Relaxed structures from a DFT study of interstitial H near the interface of SiO2 on the polar faces of 4H-SiC

They can include metastable forms and reference structures, such as a clean host or a free molecule. Learned potentials proposed many of the starting structures, and made any amorphous part.

A periodic cell (C91H9O63Si120, net moment 1 μB), relaxed in r2SCAN:
283
Lattice="11.0972 0 0 -0.4268 11.089 0 -0.8096 0.6209 25.9901" pbc="T T T"
C 4.059 4.626 0.503
C 4.931 1.624 0.629
C 3.169 7.615 0.632
C 7.955 1.031 0.73
C 1.883 2.37 0.748
C 0.966 5.289 0.722
C 6.155 6.853 0.698
C 8.273 9.017 0.696
C 2.314 10.548 0.746
C 10.847 0.1 0.752
C 10.009 3.039 0.773
C 7.027 3.878 0.771
C 9.176 6.054 0.808
C 0.178 8.277 0.797
C 5.301 9.803 0.771
Si 3.623 2.886 1.225
Si 2.749 5.842 1.167
Si 6.589 2.165 1.342
Si 5.734 5.118 1.294
Si 7.85 7.31 1.349
Si 4.874 8.074 1.333
Si 1.889 8.807 1.338
Si 7.028 10.309 1.265
Si 4.03 11.032 1.348
Si 1.455 0.649 1.37
Si 0.6 3.565 1.375
Si 8.732 4.304 1.382
Si -0.232 6.573 1.429
Si 9.979 9.487 1.371
Si 9.629 1.353 1.486
C 2.741 5.827 3.12
C 6.583 2.136 3.227
C 3.61 2.883 3.154
C 5.719 5.097 3.191
C 7.866 7.304 3.23
C 4.869 8.058 3.213
C 1.895 8.79 3.226
C 7.024 10.296 3.184
C 4.026 11.022 3.229
C 1.459 0.652 3.25
C 9.592 1.373 3.32
C 0.608 3.593 3.253
C 8.726 4.34 3.255
C -0.232 6.557 3.281
C 9.99 9.507 3.252
Si 3.174 1.162 3.847
Si 5.299 3.371 3.835
Si 2.329 4.108 3.814
Si 7.427 5.579 3.849
Si 4.438 6.326 3.818
Si 1.486 7.055 3.845
Si 6.581 8.555 3.832
Si 6.161 0.413 3.853
Si 0.2 1.879 3.911
Si 8.287 2.615 3.883
Si 10.435 4.827 3.884
Si 9.571 7.789 3.882
Si 3.596 9.291 3.857
Si 0.608 10.011 3.873
Si 8.715 10.736 3.891
C 6.154 0.398 5.747
C 5.297 3.36 5.738
C 2.327 4.104 5.728
C 7.427 5.576 5.741
C 4.438 6.323 5.724
C 1.477 7.053 5.742
C 6.575 8.545 5.733
C 3.169 1.152 5.752
C 0.185 1.877 5.788
C 8.282 2.612 5.763
C 10.429 4.829 5.764
C 9.57 7.787 5.765
C 3.592 9.283 5.752
C 0.605 10.01 5.769
C 8.709 10.736 5.773
Si 1.466 0.649 6.398
Si 9.562 1.377 6.382
Si 6.571 2.118 6.373
Si 3.596 2.872 6.381
Si 0.624 3.608 6.379
Si 8.712 4.342 6.366
Si 5.713 5.091 6.357
Si 2.745 5.823 6.376
Si -0.232 6.557 6.369
Si 7.849 7.307 6.36
Si 4.868 8.046 6.367
Si 1.891 8.778 6.381
Si 9.993 9.512 6.393
Si 6.999 10.259 6.389
Si 4.021 11.005 6.382
C 8.712 4.34 8.244
C 5.707 5.092 8.243
C -0.233 6.561 8.248
C 7.843 7.312 8.238
C 1.461 0.65 8.291
C 9.557 1.375 8.258
C 6.562 2.107 8.259
C 3.592 2.865 8.283
C 0.625 3.607 8.261
C 2.738 5.82 8.277
C 4.865 8.044 8.268
C 1.886 8.778 8.274
C 9.988 9.516 8.28
C 6.994 10.261 8.282
C 4.014 11 8.282
Si 6.977 3.841 8.836
Si 9.141 6.093 8.833
Si 7.855 0.897 8.914
Si 4.86 1.631 8.934
Si 1.89 2.379 8.928
Si 10.017 3.092 8.855
Si 4.012 4.587 8.917
Si 1.032 5.325 8.912
Si 6.146 6.81 8.889
Si 3.162 7.545 8.91
Si 0.177 8.282 8.897
Si 8.271 9.026 8.9
Si 5.289 9.766 8.917
Si 2.311 10.502 8.914
Si -0.685 11.247 8.902
C 10.025 3.084 10.72
C 6.968 3.834 10.687
C 9.135 6.101 10.688
C 7.857 0.903 10.83
C 1.884 2.382 10.844
C 4.01 4.584 10.828
C 1.026 5.319 10.825
C 6.145 6.809 10.79
C 3.156 7.545 10.819
C 0.168 8.276 10.79
C 8.262 9.027 10.8
C 5.286 9.764 10.826
C 2.302 10.502 10.813
C -0.695 11.252 10.793
C 4.856 1.626 10.861
Si 8.708 4.338 11.127
Si 1.438 0.645 11.411
Si 6.581 2.155 11.44
Si 5.749 5.065 11.39
Si -0.285 6.54 11.402
Si 7.862 7.28 11.41
Si 4.866 8.034 11.442
Si 1.863 8.778 11.419
Si 9.98 9.521 11.372
Si 6.995 10.263 11.448
Si 9.57 1.415 11.453
Si 3.581 2.868 11.507
Si 0.575 3.596 11.472
Si 2.736 5.816 11.454
Si 4 10.979 11.47
C 8.714 4.322 12.856
C 1.436 0.631 13.304
C 5.785 5.052 13.267
C -0.312 6.513 13.3
C 7.87 7.259 13.335
C 1.841 8.765 13.332
C 9.958 9.54 13.25
C 9.558 1.435 13.428
C 6.594 2.165 13.352
C 0.543 3.603 13.434
C 2.755 5.824 13.369
C 4.865 8.02 13.355
C 6.987 10.261 13.369
C 4.001 10.948 13.398
C 3.547 2.867 13.502
Si 7.602 5.416 13.835
Si 9.569 7.794 13.836
Si 0.554 10 13.798
Si 8.323 2.852 13.911
Si 5.324 3.382 13.941
Si 10.172 4.777 13.891
Si 4.528 6.271 13.902
Si 1.389 7.022 13.918
Si 8.686 10.771 13.93
Si 6.141 0.44 13.957
Si 3.133 1.078 13.972
Si 0.19 1.859 13.982
Si 6.585 8.504 13.954
Si 3.546 9.189 14.021
Si 2.229 4.163 14.066
C 8.689 4.385 15.181
H 1.257 7.081 15.373
O 4.811 6.164 15.549
O 9.754 7.997 15.473
O 6.003 0.597 15.562
O 2.881 0.763 15.595
O 5.507 3.601 15.577
O 6.614 8.54 15.597
O 3.327 8.934 15.65
O 8.832 10.553 15.579
O 0.42 1.642 15.671
O 2.042 4.463 15.698
O 0.303 10.118 15.709
H 6.124 7.83 16.03
Si 9.816 9.432 16.189
Si 1.45 0.528 16.295
H 8.664 4.427 16.266
Si 5.222 4.893 16.496
Si 6.223 0.954 17.101
H 10.401 1.899 17.072
Si 2.468 5.134 17.119
O 2.567 6.754 17.135
Si 3.176 8.261 17.128
O 7.457 1.976 17.304
O 3.946 4.558 17.432
O 6.339 5.298 17.589
O 4.895 1.661 17.723
O 9.597 9.146 17.739
O 4.67 8.299 17.763
O 6.106 10.627 17.806
O 10.015 1.592 17.905
O 1.204 11.479 17.878
O 2.131 9.099 18.052
Si 8.635 2.27 18.375
O 1.571 4.599 18.353
O 8.828 3.885 18.501
Si 5.797 9.215 18.498
O 9.187 6.61 18.605
O 7.154 8.337 18.567
Si 8.753 8.172 18.765
Si 1.608 10.319 18.989
Si 4.65 2.324 19.187
Si 5.985 5.143 19.205
O 3.081 2.657 19.401
Si 8.84 5.23 19.413
O 5.573 3.605 19.488
H 4.948 6.077 19.639
Si 1.946 3.76 19.704
O 8.208 1.55 19.763
O 0.268 10.072 19.835
O 7.351 5.441 20.018
O 5.205 9.589 19.954
O 2.773 10.643 20.069
O 5.158 1.2 20.227
O 0.581 3.054 20.22
O 9.145 8.711 20.227
O 9.896 4.986 20.605
Si 4.313 10.776 20.599
O 2.466 4.753 20.901
Si -0.932 9.782 20.884
Si 8.716 1.266 21.272
Si -0.476 3.699 21.286
O 9.326 11.101 21.299
O 9.537 2.597 21.71
O 1.058 6.785 21.775
O 7.416 1.01 22.222
Si 1.671 5.338 22.195
O -0.284 9.076 22.183
O 4.658 10.685 22.172
O 0.435 4.299 22.503
Si 0.169 7.669 22.806
Si 5.691 11.571 23.07
O 9.952 6.791 23.204
O 2.547 5.584 23.527
O 5.224 1.591 23.799
O 8.828 4.449 24.089
O 1.111 7.919 24.101
O 4.063 3.701 24.199
O 2.63 1.564 24.348
O 9.747 2.014 24.298
O 5.096 5.979 24.316
O 3.926 8.161 24.269
O 6.66 8.261 24.27
O 2.39 10.102 24.322
O 8.726 10.35 24.327
O 6.2 10.692 24.31
O 0.003 11.242 24.32
Si 9.578 5.867 24.473
Si 3.683 5.183 24.616
Si 4.073 2.204 24.734
Si 5.319 7.507 24.823
Si 2.438 8.552 24.781
Si 7.323 9.669 24.837
Si 1.503 11.307 24.895
Si 9.634 11.614 24.88
Si 8.791 3.111 25.038
O 7.433 2.139 25.319
O -0.105 5.655 25.282
O 8.529 6.753 25.346
H 0.99 3.002 25.643
H 6.25 4.489 25.667
H -0.652 8.852 25.692
H 4.46 10.432 25.669

A periodic cell (C91H9O63Si120, net moment 1 μB), relaxed in r2SCAN:
283
Lattice="11.0972 0 0 -0.4268 11.089 0 -0.8096 0.6209 25.9901" pbc="T T T"
C 4.063 4.635 0.498
C 4.936 1.632 0.635
C 3.172 7.627 0.622
C 7.961 1.044 0.729
C 0.973 5.303 0.72
C 6.16 6.863 0.693
C 8.279 9.027 0.697
C 2.318 10.562 0.749
C 10.851 0.113 0.753
C 1.888 2.383 0.75
C 10.014 3.053 0.773
C 7.034 3.891 0.77
C 9.183 6.067 0.808
C 0.185 8.29 0.795
C 5.305 9.815 0.775
Si 3.629 2.897 1.227
Si 2.756 5.854 1.164
Si 6.596 2.177 1.343
Si 5.739 5.129 1.291
Si 7.855 7.321 1.349
Si 4.879 8.085 1.33
Si 1.896 8.82 1.336
Si 7.035 10.322 1.266
Si 1.46 0.663 1.373
Si 0.606 3.579 1.376
Si 8.738 4.318 1.383
Si -0.225 6.586 1.429
Si 9.986 9.5 1.372
Si 4.035 11.043 1.354
Si 9.635 1.366 1.486
C 2.752 5.842 3.118
C 6.594 2.151 3.228
C 3.621 2.897 3.156
C 5.729 5.111 3.19
C 7.876 7.319 3.23
C 4.879 8.072 3.212
C 1.905 8.805 3.224
C 7.035 10.311 3.185
C 4.036 11.036 3.233
C 1.469 0.667 3.253
C 9.602 1.388 3.321
C 0.618 3.609 3.253
C 8.736 4.356 3.256
C -0.222 6.572 3.281
C 10 9.522 3.253
Si 3.185 1.178 3.85
Si 5.31 3.386 3.836
Si 2.34 4.124 3.815
Si 4.449 6.34 3.819
Si 1.497 7.071 3.846
Si 6.592 8.57 3.833
Si 6.172 0.428 3.856
Si 0.21 1.895 3.913
Si 8.298 2.631 3.885
Si 10.446 4.843 3.886
Si 7.438 5.594 3.851
Si 9.582 7.804 3.883
Si 3.607 9.306 3.859
Si 0.619 10.026 3.874
Si 8.726 10.752 3.893
C 6.17 0.415 5.749
C 5.314 3.378 5.74
C 2.342 4.122 5.729
C 7.442 5.594 5.743
C 4.454 6.34 5.725
C 1.492 7.071 5.742
C 6.591 8.564 5.735
C 3.184 1.17 5.754
C 0.2 1.896 5.79
C 8.297 2.63 5.766
C 10.442 4.848 5.765
C 9.584 7.805 5.767
C 3.607 9.3 5.753
C 0.621 10.027 5.77
C 8.724 10.754 5.775
Si 1.481 0.667 6.399
Si 9.578 1.395 6.386
Si 6.588 2.136 6.377
Si 3.613 2.891 6.382
Si 0.639 3.627 6.38
Si 8.728 4.36 6.369
Si 5.731 5.109 6.36
Si 2.761 5.842 6.378
Si -0.217 6.576 6.371
Si 7.864 7.325 6.365
Si 4.885 8.064 6.369
Si 1.907 8.795 6.384
Si 10.009 9.53 6.396
Si 7.015 10.278 6.394
Si 4.038 11.022 6.383
C 8.73 4.359 8.249
C 5.729 5.112 8.247
C 7.863 7.333 8.245
C 1.479 0.671 8.29
C 9.577 1.395 8.263
C 6.583 2.129 8.264
C 3.613 2.888 8.283
C 0.642 3.63 8.261
C 2.759 5.843 8.278
C -0.214 6.583 8.251
C 4.887 8.064 8.267
C 1.906 8.796 8.277
C 10.009 9.537 8.283
C 7.015 10.282 8.289
C 4.036 11.02 8.283
Si 6.997 3.861 8.846
Si 9.161 6.112 8.839
Si 7.875 0.921 8.923
Si 4.882 1.653 8.935
Si 1.91 2.403 8.922
Si 10.036 3.112 8.86
Si 4.034 4.612 8.917
Si 1.052 5.348 8.914
Si 6.165 6.831 8.894
Si 3.188 7.566 8.915
Si 0.197 8.303 8.903
Si 8.295 9.049 8.909
Si 5.311 9.784 8.918
Si 2.331 10.523 8.911
Si -0.665 11.267 8.909
C 10.047 3.104 10.725
C 6.99 3.855 10.703
C 9.159 6.118 10.693
C 7.879 0.93 10.845
C 1.909 2.413 10.829
C 4.037 4.616 10.824
C 1.05 5.347 10.826
C 6.167 6.83 10.796
C 3.192 7.571 10.826
C 0.193 8.3 10.795
C 8.293 9.054 10.811
C 5.312 9.784 10.831
C 2.325 10.525 10.804
C -0.668 11.275 10.801
C 4.88 1.649 10.862
Si 8.731 4.357 11.142
Si 1.469 0.679 11.402
Si 5.771 5.088 11.406
Si -0.263 6.565 11.409
Si 7.885 7.301 11.405
Si 1.894 8.799 11.419
Si 10.014 9.546 11.405
Si 7.019 10.287 11.448
Si 9.599 1.435 11.468
Si 6.598 2.179 11.458
Si 3.606 2.907 11.491
Si 0.6 3.623 11.465
Si 2.762 5.845 11.457
Si 4.903 8.057 11.466
Si 4.02 10.998 11.454
C 8.731 4.331 12.872
C 1.476 0.669 13.269
C 5.813 5.079 13.29
C -0.288 6.537 13.31
C 7.901 7.276 13.301
C 1.876 8.791 13.302
C 10.013 9.566 13.284
C 6.613 2.179 13.414
C 0.565 3.629 13.418
C 2.78 5.858 13.37
C 4.918 8.049 13.419
C 7.014 10.286 13.376
C 4.018 10.974 13.389
C 9.598 1.455 13.45
C 3.574 2.921 13.462
Si 7.631 5.445 13.846
Si 6.157 0.44 13.901
Si 3.151 1.152 13.904
Si 10.198 4.798 13.889
Si 4.549 6.291 13.936
Si 1.413 7.066 13.907
Si 9.595 7.817 13.854
Si 0.618 10.039 13.89
Si 0.241 1.881 13.991
Si 8.363 2.867 13.952
Si 5.336 3.42 13.958
Si 2.241 4.196 14.046
Si 6.66 8.513 13.983
Si 3.552 9.196 14.027
Si 8.739 10.792 13.955
C 8.727 4.418 15.198
H 1.262 7.147 15.356
O 9.541 7.955 15.492
O 0.699 10.211 15.544
O 3.062 0.957 15.581
O 5.472 3.601 15.611
O 4.768 6.154 15.576
O 6.983 8.575 15.623
O 8.727 10.531 15.592
O 5.713 0.521 15.671
H 4.705 0.594 15.729
O 0.526 1.674 15.661
O 2.018 4.463 15.675
O 3.348 8.966 15.667
Si 8.491 9.009 16.143
Si 1.587 0.531 16.223
H 8.715 4.472 16.284
Si 5.173 4.901 16.532
H 10.455 1.79 17.08
Si 2.4 5.125 17.108
O 2.451 6.744 17.106
Si 3.087 8.236 17.114
Si 6.239 0.764 17.278
O 7.482 1.759 17.266
O 3.878 4.563 17.448
O 6.27 5.257 17.665
O 8.758 8.966 17.714
O 4.551 8.177 17.796
O 6.126 10.376 17.819
O 1.296 11.504 17.824
O 4.908 1.437 17.885
O 10.045 1.545 17.924
O 2.104 9.093 18.077
O 1.485 4.584 18.331
Si 8.637 2.152 18.365
O 8.709 3.766 18.524
Si 5.597 9.053 18.636
O 8.955 6.476 18.685
Si 8.408 7.982 18.941
Si 1.497 10.317 18.947
O 6.792 8.061 19.06
Si 4.53 2.245 19.261
O 2.965 2.606 19.305
Si 5.875 5.06 19.264
O 5.47 3.509 19.481
Si 8.698 5.081 19.483
O 0.069 10.032 19.634
O 8.155 1.419 19.731
Si 1.853 3.716 19.664
H 4.832 5.97 19.724
O 4.891 9.629 19.948
O 7.227 5.25 20.135
O 0.5 3.001 20.194
O 2.515 10.647 20.186
O 9.072 8.576 20.274
O 4.915 1.205 20.421
O 9.793 4.878 20.643
Si 4.055 10.765 20.714
Si -0.993 9.695 20.81
O 2.414 4.656 20.884
Si 8.653 1.154 21.254
Si -0.538 3.606 21.299
O 9.253 10.988 21.284
O 9.483 2.48 21.696
O 1.042 6.699 21.757
O -0.212 9.039 22.066
O 7.333 0.907 22.173
Si 1.636 5.249 22.189
O 4.537 10.603 22.248
O 0.392 4.216 22.498
Si 0.194 7.647 22.763
Si 5.623 11.509 23.072
O 9.959 6.812 23.2
O 2.523 5.503 23.513
O 5.205 1.564 23.799
O 1.145 7.922 24.045
O 8.837 4.465 24.087
O 4.121 3.703 24.214
O 9.753 2.031 24.3
O 5.077 5.997 24.299
O 3.936 8.188 24.263
O 6.672 8.258 24.268
O 2.385 10.122 24.324
O 8.717 10.371 24.323
O 6.18 10.673 24.319
O 0.001 11.25 24.32
O 2.621 1.59 24.355
Si 9.586 5.885 24.469
Si 3.682 5.176 24.609
Si 4.077 2.206 24.742
Si 5.32 7.518 24.818
Si 2.444 8.568 24.767
Si 7.325 9.671 24.839
Si 1.499 11.326 24.899
Si 9.633 11.629 24.881
Si 8.795 3.127 25.039
O 7.437 2.151 25.316
O -0.096 5.675 25.277
O 8.539 6.768 25.347
H 0.997 3.015 25.645
H 6.256 4.5 25.665
H -0.646 8.865 25.69
H 4.462 10.446 25.673

A periodic cell (C91H9O63Si120, charge -1), relaxed in r2SCAN:
283
Lattice="11.0972 0 0 -0.4268 11.089 0 -0.8096 0.6209 25.9901" pbc="T T T"
C 4.057 4.628 0.484
C 4.926 1.629 0.629
C 3.168 7.618 0.608
C 10.848 0.103 0.741
C 7.958 1.033 0.713
C 1.883 2.374 0.737
C 0.969 5.293 0.706
C 6.155 6.854 0.677
C 8.272 9.018 0.678
C 2.314 10.551 0.737
C 10.011 3.042 0.762
C 7.031 3.88 0.753
C 9.18 6.057 0.794
C 0.18 8.28 0.779
C 5.301 9.809 0.758
Si 3.621 2.891 1.218
Si 2.751 5.845 1.153
Si 6.594 2.166 1.328
Si 5.736 5.12 1.274
Si 7.851 7.312 1.332
Si 4.876 8.078 1.313
Si 1.892 8.809 1.324
Si 7.031 10.313 1.251
Si 4.031 11.035 1.342
Si 1.457 0.653 1.359
Si 0.603 3.57 1.364
Si 8.735 4.308 1.371
Si -0.228 6.576 1.414
Si 9.98 9.49 1.356
Si 9.63 1.356 1.475
C 3.619 2.888 3.14
C 2.75 5.833 3.102
C 1.468 0.66 3.236
C 6.594 2.14 3.212
C 0.617 3.599 3.239
C 8.735 4.345 3.24
C 5.729 5.1 3.17
C 7.876 7.309 3.21
C 4.878 8.062 3.191
C 1.903 8.796 3.208
C 9.998 9.512 3.233
C 7.034 10.303 3.168
C 4.034 11.027 3.218
C 9.601 1.378 3.308
C -0.222 6.561 3.264
Si 6.171 0.418 3.845
Si 3.184 1.168 3.84
Si 5.31 3.375 3.823
Si 2.34 4.114 3.803
Si 7.439 5.584 3.836
Si 4.449 6.331 3.803
Si 1.496 7.062 3.832
Si 6.592 8.561 3.817
Si 3.607 9.297 3.845
Si 0.209 1.885 3.903
Si 8.298 2.622 3.874
Si 10.445 4.834 3.874
Si 9.584 7.795 3.868
Si 0.617 10.018 3.86
Si 8.726 10.741 3.881
C 6.172 0.405 5.735
C 3.186 1.161 5.739
C 5.315 3.365 5.718
C 2.344 4.11 5.708
C 10.445 4.84 5.75
C 7.445 5.586 5.722
C 4.456 6.331 5.7
C 1.496 7.063 5.723
C 9.591 7.799 5.744
C 6.593 8.555 5.71
C 3.61 9.293 5.733
C 0.62 10.022 5.748
C 0.201 1.886 5.775
C 8.298 2.622 5.752
C 8.725 10.745 5.759
Si 5.731 5.097 6.34
Si 7.872 7.32 6.342
Si 1.484 0.658 6.39
Si 9.579 1.385 6.376
Si 6.587 2.125 6.369
Si 3.616 2.881 6.373
Si 0.642 3.618 6.367
Si 8.729 4.353 6.361
Si 2.766 5.829 6.36
Si -0.213 6.57 6.358
Si 4.888 8.056 6.353
Si 1.908 8.793 6.367
Si 10.012 9.522 6.387
Si 7.017 10.264 6.385
Si 4.038 11.012 6.38
C 9.578 1.383 8.245
C 6.586 2.113 8.249
C 0.647 3.618 8.24
C 8.734 4.352 8.235
C 5.731 5.093 8.21
C 2.763 5.823 8.243
C -0.207 6.576 8.231
C 7.875 7.329 8.205
C 4.892 8.049 8.236
C 1.907 8.797 8.243
C 1.484 0.662 8.277
C 3.62 2.874 8.27
C 10.015 9.527 8.27
C 7.018 10.265 8.271
C 4.038 11.006 8.271
Si 10.041 3.1 8.842
Si 6.995 3.849 8.831
Si 9.165 6.113 8.822
Si 7.875 0.899 8.914
Si 4.886 1.634 8.937
Si 1.916 2.394 8.913
Si 4.043 4.602 8.903
Si 1.059 5.339 8.896
Si 6.181 6.812 8.857
Si 3.181 7.554 8.878
Si 0.21 8.296 8.894
Si 8.297 9.035 8.898
Si 5.312 9.764 8.927
Si 2.339 10.511 8.907
Si -0.659 11.26 8.899
C 10.053 3.091 10.701
C 6.991 3.835 10.681
C 9.168 6.123 10.673
C 6.205 6.792 10.713
C 3.158 7.548 10.736
C 7.882 0.899 10.825
C 1.916 2.406 10.816
C 4.051 4.609 10.812
C 1.054 5.333 10.798
C 0.206 8.296 10.786
C 8.298 9.037 10.796
C 5.311 9.752 10.823
C 2.336 10.515 10.799
C -0.659 11.272 10.786
C 4.884 1.632 10.866
Si 8.735 4.355 11.099
Si 1.484 0.672 11.402
Si 9.592 1.421 11.443
Si 6.614 2.15 11.441
Si 0.611 3.621 11.445
Si 5.789 5.102 11.391
Si 2.77 5.855 11.433
Si -0.246 6.559 11.387
Si 7.87 7.297 11.401
Si 1.927 8.784 11.421
Si 10.019 9.539 11.384
Si 3.613 2.902 11.49
Si 4.881 7.95 11.469
Si 7.009 10.249 11.463
Si 4.035 10.963 11.495
C 8.749 4.353 12.825
C 10.03 9.568 13.246
C 1.489 0.689 13.26
C 5.835 5.117 13.287
C 2.795 5.894 13.327
C -0.272 6.541 13.288
C 7.897 7.293 13.331
C 1.92 8.8 13.319
C 9.602 1.466 13.417
C 6.633 2.181 13.364
C 0.584 3.64 13.398
C 7.034 10.278 13.373
C 4.023 10.981 13.428
C 3.594 2.939 13.453
Si 10.211 4.801 13.845
Si 7.648 5.45 13.812
Si 8.367 2.887 13.872
Si 4.567 6.386 13.937
Si 1.441 7.075 13.892
Si 9.626 7.829 13.851
Si 0.627 10.055 13.876
Si 8.76 10.797 13.931
Si 6.174 0.438 13.974
Si 3.173 1.166 13.959
Si 0.242 1.893 13.989
Si 5.363 3.421 13.952
Si 2.27 4.232 14.029
Si 6.716 8.558 14.143
Si 3.525 9.269 14.239
C 4.963 8.122 14.49
C 8.741 4.405 15.149
H 1.298 7.107 15.343
O 4.581 5.837 15.544
O 9.721 8 15.486
O 0.601 10.255 15.519
O 6.06 0.466 15.597
O 2.952 1.046 15.594
O 5.55 3.46 15.602
H 5.023 8.078 15.581
O 8.876 10.596 15.573
O 0.444 1.696 15.66
O 1.98 4.493 15.652
O 7.237 8.625 15.734
O 2.985 9.161 15.842
Si 1.528 0.554 16.218
H 8.726 4.438 16.235
Si 8.724 9.088 16.18
Si 5.125 4.713 16.531
Si 6.201 0.829 17.147
H 10.388 1.784 17.055
Si 2.407 5.1 17.099
O 2.474 6.72 17.16
Si 2.955 8.277 17.208
O 7.442 1.847 17.326
O 3.83 4.396 17.462
O 6.221 5.163 17.638
O 4.874 1.558 17.751
O 4.482 8.277 17.765
O 8.975 9.033 17.757
O 1.247 11.456 17.819
O 10.021 1.586 17.93
O 6.042 10.5 17.896
O 1.47 4.563 18.32
O 1.953 8.987 18.267
Si 8.614 2.199 18.38
O 8.729 3.819 18.539
Si 5.565 9.125 18.602
O 8.956 6.538 18.711
O 6.813 8.146 18.914
Si 8.429 8.061 18.926
Si 1.431 10.331 18.998
Si 4.516 2.242 19.18
Si 5.841 5.046 19.243
O 2.939 2.567 19.349
O 5.415 3.518 19.544
Si 8.68 5.133 19.485
Si 1.841 3.706 19.655
H 4.812 5.998 19.657
O 0.006 10.142 19.724
O 8.18 1.479 19.769
O 4.865 9.542 19.992
O 7.193 5.288 20.107
O 0.471 3.033 20.207
O 2.495 10.672 20.198
O 4.969 1.146 20.272
O 8.997 8.643 20.316
O 9.759 4.93 20.669
Si 4.056 10.755 20.669
O 2.4 4.671 20.869
Si 10.041 9.746 20.868
Si 8.639 1.218 21.289
Si -0.56 3.656 21.303
O 9.207 11.031 21.388
O 9.472 2.537 21.744
O 1.039 6.733 21.745
O -0.263 9.053 22.102
O 7.308 0.987 22.201
Si 1.632 5.278 22.165
O 4.511 10.669 22.224
O 0.382 4.262 22.501
Si 0.175 7.657 22.757
Si 5.607 11.534 23.062
O 9.952 6.803 23.192
O 2.524 5.534 23.493
O 5.205 1.569 23.838
O 1.127 7.923 24.046
O 8.831 4.454 24.079
O 4.078 3.698 24.198
O 3.929 8.172 24.249
O 9.769 2.025 24.299
O 5.076 5.982 24.29
O 6.669 8.244 24.256
O 2.389 10.112 24.316
O 8.707 10.367 24.316
O 6.165 10.655 24.285
O -0.004 11.224 24.314
O 2.605 1.58 24.351
Si 9.585 5.872 24.455
Si 3.668 5.179 24.59
Si 4.054 2.207 24.742
Si 5.316 7.506 24.802
Si 2.437 8.557 24.753
Si 7.311 9.666 24.818
Si 1.494 11.311 24.887
Si 9.63 11.617 24.869
Si 8.799 3.115 25.027
O 7.447 2.133 25.303
O -0.097 5.66 25.265
O 8.538 6.754 25.334
H 0.992 3.007 25.632
H 6.254 4.488 25.649
H -0.648 8.855 25.674
H 4.46 10.442 25.656
